Relaxed point defects in Mg2PdO4 (P4122)

Each is one defect in a periodic cell, named by the atoms that it adds and removes. Nearby atoms may have rearranged, and its site needn't be the most stable one. Unless it was free, the lattice is the bulk crystal's, which may come from another functional.

Mg in place of one O atom (Mg33O63Pd16, charge +4), loosely relaxed in r2SCAN:
112
Lattice="6.0049 6.0049 -8.45 6.0049 -6.0049 -8.45 -6.0049 6.0049 -8.45" pbc="T T T"
Mg 4.51 6.002 -23.213
O 4.431 5.884 -21.171
Pd 3.054 4.433 -21.099
Mg 6.002 4.558 -21.141
O 7.547 3.154 -20.968
Mg 4.486 7.512 -20.073
O 2.954 4.376 -19.095
O 6.134 4.488 -19.08
O 6.12 1.592 -18.969
Pd 1.543 2.925 -18.997
Pd 7.477 3.04 -19
Mg 1.529 5.93 -18.97
O 8.878 1.54 -18.881
O 2.856 7.509 -18.927
O 2.906 1.444 -18.834
Mg 4.543 4.503 -17.926
O 1.502 8.872 -17.066
O 1.521 2.854 -16.98
O 1.543 0.114 -16.905
O 7.536 0.145 -16.936
Pd 2.999 1.455 -16.858
Mg 5.972 1.459 -16.944
Pd 8.97 1.506 -16.894
O 7.529 2.999 -16.923
O 1.527 6.114 -16.941
Pd 2.967 7.496 -16.908
O 4.47 0.116 -16.79
O 10.407 0.161 -16.816
O 4.423 6.113 -16.787
O 4.484 2.885 -16.739
Mg 1.465 4.496 -15.845
Mg 1.494 10.484 -15.831
O 3.141 1.497 -14.857
Mg 7.488 3.14 -14.937
O -0.149 7.533 -14.872
O 3.015 7.633 -14.902
Mg 4.601 -0.017 -14.75
O -0.178 1.587 -14.822
O 8.96 1.622 -14.849
O 6.023 1.714 -14.794
Mg -1.49 6.035 -14.756
Mg 4.334 6.178 -14.763
O -0.133 10.455 -14.751
O 9.127 -1.531 -14.659
Pd 4.444 2.995 -14.742
O -0.169 4.466 -14.729
O 3.111 4.477 -14.668
O 3.114 -1.479 -14.619
Mg 1.442 1.538 -13.702
Mg 1.427 7.551 -13.712
Mg 7.501 1.24 -13.463
O 4.464 -2.876 -12.758
O -1.571 3.143 -12.785
O 4.45 3.155 -12.759
O 4.456 5.872 -12.776
O -1.463 9.097 -12.805
Mg 6.047 -1.571 -12.672
O 4.503 -0.118 -12.695
O 7.415 3.134 -12.746
Pd 2.963 4.548 -12.663
Mg -0.044 4.568 -12.652
O -1.627 5.885 -12.716
Pd 3.016 -1.45 -12.633
O 1.564 -0.097 -12.638
O 1.491 3.17 -12.561
O 1.528 5.909 -12.632
O 7.611 -2.996 -12.543
O 7.579 -0.306 -12.521
Mg 5.9 4.566 -12.388
Mg 4.461 1.508 -11.587
Mg -1.523 7.516 -11.611
Mg 4.5 7.504 -11.613
O 6.261 -1.618 -10.661
O -3.161 4.458 -10.702
O 2.862 4.52 -10.675
Mg 1.4 0.083 -10.614
Pd 1.446 3.049 -10.559
Pd 7.456 2.968 -10.579
O 0.091 4.505 -10.603
Mg 1.44 6.031 -10.562
O 6.114 -4.476 -10.488
O 2.886 -1.478 -10.547
O 6.124 1.489 -10.536
O 0.078 1.609 -10.515
O 2.834 1.569 -10.47
O 6.104 4.435 -10.473
Mg 4.712 -1.535 -9.69
Mg -1.526 4.512 -9.502
Mg 4.439 4.509 -9.429
O 1.512 2.913 -8.562
O 1.49 0.182 -8.539
Mg 5.959 1.421 -8.469
Pd 2.956 1.518 -8.471
Mg 5.979 -4.53 -8.437
O 4.304 -0.018 -8.424
Mg -0.044 1.481 -8.442
O 4.467 2.858 -8.352
O 4.361 -2.994 -8.344
Mg 2.667 -1.294 -8.306
O -1.572 2.902 -8.328
Mg 1.511 4.505 -7.379
O 3.1 1.521 -6.47
O -0.189 1.545 -6.369
Pd 4.513 2.992 -6.352
Pd 4.479 -2.974 -6.321
O 2.984 -1.54 -6.298
Pd -1.514 3.035 -6.324
O -0.103 4.442 -6.264
Mg 1.479 1.448 -5.317
Pd 2.938 -1.478 -4.232
O 1.444 -0.176 -4.181
Mg 1.447 -0.014 -2.055

Mg in place of one O atom (Mg33O63Pd16, charge -2), loosely relaxed in r2SCAN:
112
Lattice="6.0049 6.0049 -8.45 6.0049 -6.0049 -8.45 -6.0049 6.0049 -8.45" pbc="T T T"
O 4.543 3.179 -21.267
Mg 6.034 4.586 -21.169
O 4.716 6.142 -21.226
O 7.515 3.135 -21.061
Pd 3.024 4.573 -21.146
Mg 4.288 7.516 -19.928
Pd 7.488 3.019 -19.064
O 2.877 4.478 -19.133
O 6.131 4.486 -19.105
O 8.891 1.534 -18.965
O 6.134 1.555 -19.024
Pd 1.485 9.007 -18.96
O 2.797 7.486 -18.813
Mg 4.489 4.442 -17.973
O 7.537 2.893 -17.053
O 1.541 0.072 -16.968
O 7.564 0.108 -17.014
Mg 5.993 1.466 -16.959
Pd 9.006 1.484 -16.95
O 1.543 2.864 -17.035
O 4.517 0.062 -16.879
O 10.461 0.128 -16.904
Mg 0.051 1.454 -16.935
O 1.554 6.096 -16.869
O 4.47 6.101 -16.888
O 1.539 8.887 -16.94
Pd 3.015 1.442 -16.788
O 4.48 2.849 -16.82
Mg 0.029 7.458 -16.829
Pd 3.008 7.459 -16.848
Mg 1.528 4.419 -15.843
Mg 4.728 -0.099 -14.931
Mg 10.542 0.005 -14.854
O 5.928 1.486 -14.917
O 9.116 1.527 -14.94
O -0.128 1.579 -14.924
O 3.189 7.507 -14.86
Pd 4.495 2.902 -14.836
O -0.121 4.464 -14.773
Mg 4.617 5.944 -14.807
Mg -1.464 6.012 -14.791
O -0.117 7.554 -14.811
Pd -1.467 9.032 -14.799
O -0.104 10.485 -14.767
O 3.192 -1.495 -14.708
O 9.168 -1.483 -14.732
O 3.145 4.462 -14.701
O 6.042 4.592 -14.72
Mg 7.489 1.502 -13.771
Mg 1.529 7.515 -13.747
Mg 2.852 1.494 -13.339
Mg 0.195 1.512 -13.014
O 4.371 0.124 -12.868
O 4.593 -2.896 -12.815
O -1.407 3.029 -12.801
O 4.378 2.962 -12.769
Pd 3.025 -1.457 -12.717
Mg 6.038 -1.449 -12.681
O 1.537 0.113 -12.721
O 1.55 2.999 -12.676
Pd -2.974 4.503 -12.68
Pd 3.02 4.515 -12.711
Mg 6.036 4.498 -12.735
Mg 0.025 4.567 -12.726
O -1.513 5.876 -12.743
O 1.559 5.886 -12.669
O 4.497 5.853 -12.716
O 7.406 -2.92 -12.592
O 7.53 -0.057 -12.602
O 7.551 3.068 -12.53
Mg -1.514 7.548 -11.686
Mg 4.66 1.501 -11.453
O 2.879 -1.491 -10.702
O 0.1 1.555 -10.657
O -3.099 4.447 -10.677
O 0.131 4.453 -10.676
O 2.888 4.472 -10.694
O -3.182 7.557 -10.734
Pd 7.481 -3.023 -10.61
O 6.075 -1.504 -10.62
Mg 1.481 0.002 -10.596
Pd 1.496 3.003 -10.601
O 6.131 4.44 -10.645
Mg -4.491 6.028 -10.569
Mg 1.472 6.011 -10.612
O 6.119 -4.482 -10.526
Mg 7.458 -0.057 -10.515
O 2.912 1.517 -10.495
O 6.183 1.533 -10.382
Mg 4.484 -1.496 -9.523
Mg -1.477 4.494 -9.529
Mg 4.519 4.51 -9.534
O 1.565 0.128 -8.566
O 1.521 2.879 -8.582
Mg 0.012 1.442 -8.477
Pd 3.013 1.49 -8.464
O 4.464 -3.113 -8.388
O 4.465 0.122 -8.406
O -1.501 2.85 -8.39
O 4.493 2.886 -8.365
Mg 1.53 -1.477 -7.42
Mg -4.459 4.54 -7.376
Mg 1.563 4.501 -7.431
Pd 4.515 -2.993 -6.399
O -0.075 1.512 -6.426
O 3.128 1.536 -6.449
Pd -1.411 2.98 -6.352
O -0.023 4.414 -6.294
O 3.138 -1.512 -6.238
Mg 1.507 1.468 -5.252
O 1.568 -0.177 -4.175
Mg -1.464 1.504 -3.208

Mg in place of one O atom (Mg33O63Pd16, charge +3, atomic moments summing to 0.8 μB), loosely relaxed in r2SCAN:
112
Lattice="6.0049 6.0049 -8.45 6.0049 -6.0049 -8.45 -6.0049 6.0049 -8.45" pbc="T T T"
Mg 4.511 6.003 -23.215
O 4.432 5.884 -21.173
Pd 3.051 4.439 -21.098
Mg 6.002 4.556 -21.138
O 7.542 3.148 -20.971
Mg 4.487 7.511 -20.073
O 2.957 4.377 -19.098
O 6.126 4.487 -19.073
O 6.116 1.584 -18.965
Pd 1.54 2.93 -19.005
Pd 7.466 3.035 -19.002
Mg 1.528 5.929 -18.972
O 2.904 1.449 -18.85
O 8.875 1.545 -18.881
O 2.856 7.507 -18.927
Mg 4.539 4.49 -17.914
O 1.503 8.872 -17.055
O 1.521 2.86 -16.989
O 1.543 0.114 -16.911
O 7.532 0.143 -16.94
Mg 5.961 1.452 -16.931
Pd 8.965 1.499 -16.896
O 7.527 2.997 -16.925
O 1.524 6.108 -16.941
Pd 2.969 7.487 -16.906
O 4.463 0.109 -16.791
O 10.407 0.163 -16.817
Pd 3.005 1.462 -16.846
O 4.428 6.117 -16.8
O 4.488 2.88 -16.745
Mg 1.492 4.488 -15.83
Mg 1.504 10.495 -15.83
O 3.081 1.447 -14.865
O 8.963 1.638 -14.855
Mg 7.414 3.171 -14.93
O -0.145 7.533 -14.875
O 3.028 7.62 -14.901
O -0.183 1.585 -14.822
O 6.034 1.684 -14.79
Mg -1.486 6.032 -14.756
Mg 4.354 6.149 -14.764
Pd -1.485 8.998 -14.805
O -0.13 10.457 -14.754
O 5.89 -1.552 -14.712
O 9.125 -1.532 -14.662
Mg 4.572 0.01 -14.742
Pd 4.517 3.053 -14.746
O -0.165 4.468 -14.736
O 3.124 4.503 -14.67
O 3.118 -1.497 -14.617
Mg 1.455 1.53 -13.712
Mg 1.437 7.542 -13.714
Mg 7.501 1.25 -13.478
O 4.466 -2.881 -12.754
O -1.571 3.141 -12.786
O 4.456 5.884 -12.765
O -1.464 9.097 -12.808
Mg 6.044 -1.566 -12.674
O 4.503 -0.126 -12.68
O 7.431 3.13 -12.72
O 4.47 3.169 -12.742
Pd 2.968 4.548 -12.669
Mg -0.036 4.564 -12.657
O -1.621 5.886 -12.721
O 7.612 -2.995 -12.552
Pd 3.014 -1.453 -12.631
O 1.553 -0.101 -12.628
O 1.493 3.162 -12.559
O 1.52 5.911 -12.632
O 7.58 -0.297 -12.526
Mg 5.892 4.561 -12.4
Mg 4.461 1.521 -11.607
Mg -1.526 7.516 -11.608
Mg 4.497 7.501 -11.61
O 6.255 -1.612 -10.662
O -3.158 4.455 -10.698
O 2.859 4.516 -10.667
Mg 1.395 0.082 -10.615
Pd 1.443 3.047 -10.559
Pd 7.454 2.97 -10.571
O 0.088 4.502 -10.604
Mg 1.443 6.027 -10.566
O 6.112 -4.473 -10.488
O 2.88 -1.481 -10.542
O 6.122 1.488 -10.54
O 0.075 1.607 -10.514
O 2.838 1.567 -10.472
O 6.109 4.443 -10.475
Mg 4.708 -1.533 -9.691
Mg -1.527 4.512 -9.497
Mg 4.439 4.513 -9.438
O 1.513 2.918 -8.558
O 1.491 0.181 -8.538
Mg 5.964 1.422 -8.472
Pd 2.954 1.524 -8.474
Mg 5.988 -4.531 -8.435
O 4.303 -0.013 -8.423
Mg -0.042 1.483 -8.443
O 4.469 2.859 -8.356
O 4.352 -2.993 -8.343
Mg 2.667 -1.297 -8.303
O -1.573 2.897 -8.327
Mg 1.5 4.511 -7.376
O 3.104 1.52 -6.47
O -0.177 1.535 -6.376
Pd 4.485 -2.972 -6.32
O 2.969 -1.545 -6.293
Pd -1.508 3.028 -6.321
Mg 1.48 1.444 -5.318
Pd 2.945 -1.475 -4.223
O 1.443 -0.18 -4.184
Mg 1.454 -0.009 -2.056

Mg in place of one O atom (Mg33O63Pd16, charge +1, atomic moments summing to 1 μB), loosely relaxed in r2SCAN:
112
Lattice="6.0049 6.0049 -8.45 6.0049 -6.0049 -8.45 -6.0049 6.0049 -8.45" pbc="T T T"
Mg 4.574 5.976 -23.271
O 4.502 3.13 -21.24
O 4.606 5.989 -21.165
Mg 6.052 4.427 -21.105
Pd 3.061 4.577 -21.111
O 7.59 3.064 -21.007
Mg 4.277 7.541 -19.972
O 2.862 1.571 -19.092
O 2.906 4.553 -19.103
O 6.144 1.512 -18.971
Pd 1.528 3.034 -19.003
Pd 7.518 2.951 -19.003
O 6.153 4.403 -19.042
O 8.92 1.479 -18.899
O 2.776 7.596 -18.876
Mg 4.532 4.465 -17.938
O 7.598 0.097 -16.957
O 7.562 2.855 -17.001
O 1.494 6.305 -17.034
O 1.511 8.977 -17.013
O 1.559 0.128 -16.944
Mg 6.017 1.438 -16.898
Pd 9.04 1.464 -16.9
O 1.548 2.92 -16.914
O 4.412 6.15 -16.895
Pd 2.986 7.565 -16.908
O 4.492 0.082 -16.805
O 10.504 0.116 -16.85
Pd 3.049 1.48 -16.796
O 4.514 2.85 -16.803
Mg 1.481 4.739 -16.079
O 9.178 1.519 -14.888
O 3.146 7.535 -14.912
O -0.106 7.558 -14.856
Mg 4.647 -0.068 -14.812
O 5.899 1.498 -14.836
O 0.009 1.561 -14.762
Pd 4.505 2.936 -14.833
Pd -1.443 2.985 -14.802
O 0.03 4.356 -14.767
O 5.968 4.592 -14.754
Mg -1.434 6.014 -14.809
Mg 4.556 5.982 -14.83
Pd -1.471 9.013 -14.789
O 3.165 -1.515 -14.672
O 9.157 -1.508 -14.669
Mg 1.669 2.696 -14.711
O 2.968 4.376 -14.739
O -0.101 10.454 -14.712
Mg 7.511 1.53 -13.763
Mg 1.525 7.492 -13.75
O 4.536 -2.885 -12.793
O 4.466 -0.123 -12.765
Mg 0.432 1.263 -12.809
O -1.452 3.068 -12.786
O 4.457 3.125 -12.809
O -1.512 5.872 -12.771
O 4.405 5.878 -12.766
Pd 3.047 -1.517 -12.675
Mg 6.039 -1.438 -12.659
O 1.492 3.029 -12.676
Pd -2.975 4.521 -12.694
Pd 2.993 4.509 -12.702
Mg 6.011 4.549 -12.743
Mg 0.005 4.566 -12.668
O 1.57 -0.216 -12.578
O 7.611 -0.071 -12.625
O 7.548 3.136 -12.579
O 1.542 5.874 -12.636
O 7.597 -2.806 -12.547
Mg 4.463 1.517 -11.682
Mg -1.493 7.502 -11.641
O 2.93 -1.589 -10.662
O 0.127 1.493 -10.735
O 2.888 4.445 -10.699
O -3.1 4.496 -10.695
O 6.12 4.546 -10.666
O 6.155 -4.417 -10.555
O 6.151 -1.491 -10.578
Mg 7.416 0.077 -10.597
O 6.065 1.639 -10.552
Pd 1.495 2.975 -10.609
Pd 7.443 3.078 -10.575
O 0.133 4.428 -10.632
Mg 1.478 5.987 -10.569
Mg -4.478 6.056 -10.578
Mg 1.528 -0.104 -10.521
O 2.874 1.488 -10.476
Mg 4.526 -1.509 -9.506
Mg -1.494 4.524 -9.5
Mg 4.526 4.515 -9.538
O 1.511 2.862 -8.625
Mg 6.04 -4.571 -8.522
O 1.559 0.118 -8.524
Mg 0.001 1.433 -8.458
Pd 3.006 1.478 -8.47
Mg 5.967 1.565 -8.49
O 4.473 0.127 -8.406
O -1.48 2.881 -8.362
O 4.529 -3.144 -8.343
O 4.449 2.917 -8.347
Mg 1.53 -1.5 -7.395
Mg 1.544 4.478 -7.413
Mg -4.477 4.567 -7.362
O 3.129 1.533 -6.464
O -0.091 1.55 -6.389
O 3.193 -1.552 -6.259
Pd -1.438 2.997 -6.343
O -0.042 4.409 -6.272
Mg 1.536 1.519 -5.263
O 1.596 -0.132 -4.209
Mg -1.488 1.494 -3.188

Mg in place of one Pd atom (Mg33O64Pd15, charge -2), loosely relaxed in r2SCAN:
112
Lattice="6.0049 6.0049 -8.45 6.0049 -6.0049 -8.45 -6.0049 6.0049 -8.45" pbc="T T T"
Mg 4.558 6.006 -23.246
O 4.484 3.123 -21.239
O 4.463 5.892 -21.179
Mg 6.005 4.543 -21.125
O 7.527 3.121 -21.023
O 2.889 4.489 -19.127
O 6.121 4.462 -19.066
O 2.863 1.553 -18.955
O 6.125 1.553 -18.989
Pd 7.483 3.002 -19.015
O 8.883 1.519 -18.908
O 2.884 7.516 -18.907
Mg 4.498 4.456 -17.927
O 7.557 0.126 -16.951
O 1.486 2.909 -17.035
O 7.527 2.876 -17.012
O 1.522 8.872 -17.007
O 1.479 0.074 -16.943
O 4.53 0.074 -16.859
O 10.461 0.126 -16.852
Mg 3.004 1.429 -16.902
Mg 0.059 1.455 -16.898
Mg 5.95 1.454 -16.905
Pd 9.009 1.479 -16.901
O 1.548 6.12 -16.946
O 4.461 6.119 -16.857
Pd 3.005 7.475 -16.901
O 4.522 2.908 -16.767
Mg 1.511 4.456 -15.876
Mg 7.492 4.491 -15.845
O 9.136 1.52 -14.895
O 3.125 7.517 -14.895
Mg 4.518 0.022 -14.845
O -0.116 1.553 -14.814
O 3.146 1.553 -14.85
O 5.898 1.556 -14.818
Pd -1.474 3.002 -14.787
Pd 4.521 2.997 -14.794
Mg -1.462 6 -14.786
Mg 4.552 5.99 -14.79
O -0.121 7.549 -14.838
Pd -1.484 9.006 -14.788
O 3.116 -1.538 -14.678
O 9.128 -1.519 -14.693
O -0.112 4.462 -14.736
O 3.12 4.49 -14.676
O 5.905 4.482 -14.728
O -0.12 10.448 -14.731
Mg 1.557 1.505 -13.758
Mg 7.513 1.505 -13.738
Mg 1.503 7.505 -13.733
O 4.475 -2.888 -12.782
O -1.517 3.121 -12.779
O 4.48 3.136 -12.756
Pd 3.005 -1.48 -12.677
Mg 6.007 -1.463 -12.669
Pd 9.008 -1.479 -12.678
O 4.459 -0.129 -12.73
Pd -3.001 4.525 -12.674
Mg 0.004 4.543 -12.678
Pd 3.007 4.525 -12.675
Mg 6.007 4.542 -12.683
O -1.544 5.887 -12.727
O 4.452 5.894 -12.721
O 7.536 -2.869 -12.596
O 1.549 -0.118 -12.626
O 7.562 -0.111 -12.632
O 1.526 3.122 -12.564
O 7.54 3.116 -12.57
O 1.546 5.892 -12.624
Mg -1.499 1.5 -11.619
Mg 4.499 1.502 -11.644
Mg -1.553 7.51 -11.596
O 2.887 -1.52 -10.663
O -3.111 4.466 -10.674
O 2.885 4.485 -10.659
Pd 7.493 -3.008 -10.557
O 6.11 -1.523 -10.624
Mg 1.466 -0.005 -10.567
Mg 7.463 -0.015 -10.562
Pd 1.487 3.001 -10.565
Pd 7.489 3.001 -10.566
O 0.124 4.444 -10.622
O 6.127 4.445 -10.638
Mg 1.45 6.006 -10.556
O 6.116 -4.449 -10.535
O 0.125 1.544 -10.514
O 2.888 1.515 -10.457
O 6.122 1.543 -10.521
Mg -4.514 6.027 -10.508
Mg 4.523 -1.514 -9.508
Mg -1.488 4.524 -9.478
Mg 4.53 4.514 -9.507
O 1.525 2.881 -8.554
O 1.553 0.114 -8.503
Pd 3.004 1.477 -8.451
Mg 6.007 1.456 -8.456
O 4.457 0.114 -8.4
Mg 0.002 1.456 -8.447
O 4.486 -3.129 -8.34
O -1.518 2.867 -8.345
O 4.484 2.881 -8.349
Mg -4.513 4.524 -7.424
Mg 1.478 4.514 -7.395
O -0.113 1.543 -6.381
O 3.12 1.515 -6.446
Pd -1.48 3 -6.336
O -0.118 4.445 -6.264
O 3.122 -1.519 -6.239
Mg 1.51 1.502 -5.259
O 1.55 -0.129 -4.173
Mg -1.505 1.505 -3.164

Mg in place of one Pd atom (Mg33O64Pd15, charge -1, atomic moments summing to 0.9 μB), loosely relaxed in r2SCAN:
112
Lattice="6.0049 6.0049 -8.45 6.0049 -6.0049 -8.45 -6.0049 6.0049 -8.45" pbc="T T T"
Mg 4.552 6.006 -23.243
O 4.482 3.127 -21.239
O 4.458 5.89 -21.176
Mg 6.005 4.543 -21.125
O 7.532 3.122 -21.021
O 2.888 4.491 -19.124
O 6.125 4.459 -19.065
O 2.866 1.56 -18.963
O 6.124 1.553 -18.987
Pd 1.499 2.999 -18.998
Pd 7.485 3.001 -19.016
O 8.886 1.521 -18.907
O 2.884 7.52 -18.907
Mg 4.503 4.478 -17.937
O 7.556 0.124 -16.951
O 1.493 2.918 -17.033
O 7.524 2.876 -17.013
O 1.523 8.872 -17.011
O 1.496 0.073 -16.939
O 4.513 0.073 -16.863
O 10.463 0.125 -16.851
Mg 3.004 1.425 -16.902
Mg 0.048 1.452 -16.888
Mg 5.96 1.452 -16.914
Pd 9.009 1.48 -16.901
O 1.548 6.123 -16.949
O 4.461 6.123 -16.853
Pd 3.005 7.479 -16.901
O 4.514 2.917 -16.77
Mg 1.507 4.479 -15.865
Mg 1.487 10.514 -15.865
Mg 7.499 4.493 -15.846
O 9.132 1.522 -14.896
O 3.126 7.521 -14.896
Mg 4.519 0.008 -14.838
O 5.884 1.55 -14.833
O -0.116 1.554 -14.816
O 3.141 1.559 -14.841
Pd -1.476 3.002 -14.787
Pd 4.51 2.998 -14.805
Mg -1.462 6.001 -14.788
Mg 4.549 5.998 -14.788
O -0.121 7.552 -14.836
Pd -1.485 9.006 -14.788
O 3.115 -1.536 -14.679
O 9.126 -1.52 -14.687
O -0.116 4.459 -14.737
O 3.121 4.492 -14.679
O 5.894 4.462 -14.731
O -0.124 10.451 -14.731
Mg 1.54 1.508 -13.74
Mg 7.507 1.504 -13.742
Mg 1.504 7.507 -13.734
O 4.479 -2.887 -12.78
O -1.522 3.123 -12.781
O 4.479 3.129 -12.777
Pd 3.004 -1.481 -12.677
Mg 6.007 -1.462 -12.675
Pd 9.008 -1.478 -12.678
O 4.455 -0.126 -12.73
Pd -3 4.525 -12.675
Mg 0.004 4.543 -12.677
Pd 3.006 4.527 -12.674
Mg 6.008 4.543 -12.677
O -1.547 5.885 -12.727
O 4.457 5.891 -12.72
O 7.537 -2.877 -12.574
O 1.552 -0.121 -12.627
O 7.557 -0.114 -12.632
O 1.528 3.127 -12.564
O 7.537 3.118 -12.572
O 1.551 5.89 -12.626
Mg -1.5 1.503 -11.619
Mg 4.498 1.505 -11.637
Mg -1.537 7.513 -11.613
O 2.887 -1.523 -10.666
O -3.111 4.468 -10.673
O 2.888 4.484 -10.665
O 6.121 -1.544 -10.62
Mg 1.467 -0.004 -10.564
Mg 7.465 -0.007 -10.564
Pd 1.489 3.001 -10.565
Pd 7.489 2.998 -10.567
O 0.128 4.446 -10.622
O 6.126 4.444 -10.629
Mg 1.457 6.006 -10.56
O 6.13 -4.454 -10.52
O 0.126 1.547 -10.516
O 2.888 1.516 -10.456
O 6.122 1.544 -10.524
Mg -4.515 6.013 -10.515
Mg 4.515 -1.512 -9.506
Mg -1.483 4.509 -9.487
Mg 4.521 4.509 -9.504
O 1.526 2.88 -8.556
O 1.552 0.114 -8.501
Pd 3.005 1.477 -8.451
Mg 6.005 1.458 -8.455
O 4.457 0.114 -8.402
Mg 0.004 1.457 -8.448
O 4.489 -3.128 -8.34
O -1.518 2.867 -8.341
O 4.482 2.88 -8.346
Mg 1.488 4.509 -7.399
O -0.113 1.543 -6.379
O 3.122 1.517 -6.447
Pd -1.48 2.998 -6.335
O -0.117 4.444 -6.273
O 3.122 -1.521 -6.236
Mg 1.512 1.504 -5.266
O 1.554 -0.125 -4.172
Mg -1.499 1.503 -3.16

Pd in place of one O atom (Mg32O63Pd17, charge +2), loosely relaxed in r2SCAN:
112
Lattice="6.0049 6.0049 -8.45 6.0049 -6.0049 -8.45 -6.0049 6.0049 -8.45" pbc="T T T"
Mg 4.538 6.01 -23.253
O 4.488 3.109 -21.258
Mg 5.998 4.536 -21.157
O 4.464 5.885 -21.198
O 7.53 3.132 -21.007
Mg 4.487 7.493 -20.079
O 2.906 4.462 -19.166
O 6.108 4.462 -19.091
O 6.11 1.558 -18.97
Pd 7.458 3.01 -19.015
O 2.873 1.483 -18.895
O 8.859 1.536 -18.898
O 2.887 7.503 -18.889
Mg 4.483 4.473 -18.004
O 1.508 2.884 -17.033
O 7.504 2.956 -16.984
O 1.535 6.085 -16.962
O 1.522 8.836 -17.001
O 1.523 0.108 -16.931
O 7.547 0.127 -16.942
O 10.439 0.157 -16.872
Pd 2.978 1.462 -16.89
Mg 5.984 1.467 -16.906
Pd 8.975 1.492 -16.896
Pd 2.978 7.459 -16.88
O 4.438 0.112 -16.837
O 4.453 2.878 -16.819
O 4.517 6.021 -16.749
Mg 1.483 4.476 -15.832
Mg 1.507 10.491 -15.837
Pd 6.242 4.717 -15.705
O 3.076 1.492 -14.889
O 9.127 1.533 -14.898
O -0.135 1.571 -14.862
O 5.876 1.594 -14.857
O -0.157 7.516 -14.86
O 3.011 7.62 -14.874
Mg 4.539 0.025 -14.776
Pd -1.493 3.014 -14.76
Pd 4.513 3.04 -14.831
O -0.137 10.436 -14.774
O 9.139 -1.529 -14.714
O -0.134 4.466 -14.705
O 3.106 4.515 -14.67
Mg -1.468 6.008 -14.71
Mg 4.292 6.163 -14.67
O 3.123 -1.499 -14.643
Mg 7.503 1.529 -13.76
Mg 1.47 1.506 -13.734
Mg 1.417 7.516 -13.696
O 4.483 -2.869 -12.764
O -1.542 3.117 -12.77
O 4.495 3.151 -12.807
Pd 3.005 -1.468 -12.653
Mg 6.051 -1.463 -12.734
Pd 9.022 -1.486 -12.714
O 4.469 -0.123 -12.7
O 7.587 -0.107 -12.682
Pd 2.981 4.513 -12.664
O -1.586 5.871 -12.682
O 4.46 5.861 -12.716
O 7.567 -2.912 -12.605
O 1.542 -0.12 -12.64
O 7.475 3.127 -12.558
Mg -0.019 4.54 -12.641
O 1.536 5.882 -12.611
O 1.509 3.12 -12.549
Mg 5.947 4.521 -12.476
Mg 4.481 1.526 -11.633
Mg -1.528 7.513 -11.61
Mg 4.483 7.507 -11.606
O 6.243 -1.542 -10.725
O -3.158 4.456 -10.66
O 2.867 4.465 -10.66
Pd 7.524 -3.027 -10.6
O 2.877 -1.509 -10.592
Mg 1.411 0.017 -10.616
Mg 7.512 0 -10.611
O 0.109 4.454 -10.583
Mg 1.45 6.004 -10.554
O 6.114 -4.442 -10.518
O 0.087 1.548 -10.493
O 2.851 1.502 -10.452
O 6.102 1.503 -10.505
Pd 1.462 2.996 -10.548
Pd 7.467 2.969 -10.54
O 6.11 4.429 -10.503
Mg 4.686 -1.511 -9.735
Mg -1.527 4.498 -9.498
Mg 4.455 4.489 -9.452
Mg 5.99 -4.521 -8.46
O 1.496 0.045 -8.506
Mg 5.974 1.391 -8.454
O 1.516 2.865 -8.539
O 4.35 -2.972 -8.352
O 4.303 -0.058 -8.39
Mg -0.035 1.48 -8.441
Pd 2.961 1.459 -8.445
O 4.451 2.814 -8.359
O -1.563 2.871 -8.324
Mg 2.73 -1.482 -8.13
Mg 1.499 4.505 -7.39
O -0.178 1.502 -6.367
O 3.098 1.495 -6.444
Pd 4.504 2.98 -6.354
Pd -1.509 3.023 -6.322
O -0.134 4.451 -6.308
O 3.094 -1.525 -6.205
Mg 1.475 1.455 -5.284
Pd 2.964 -1.496 -4.204
O 1.475 -0.176 -4.177
Mg 1.445 -0.009 -2.075
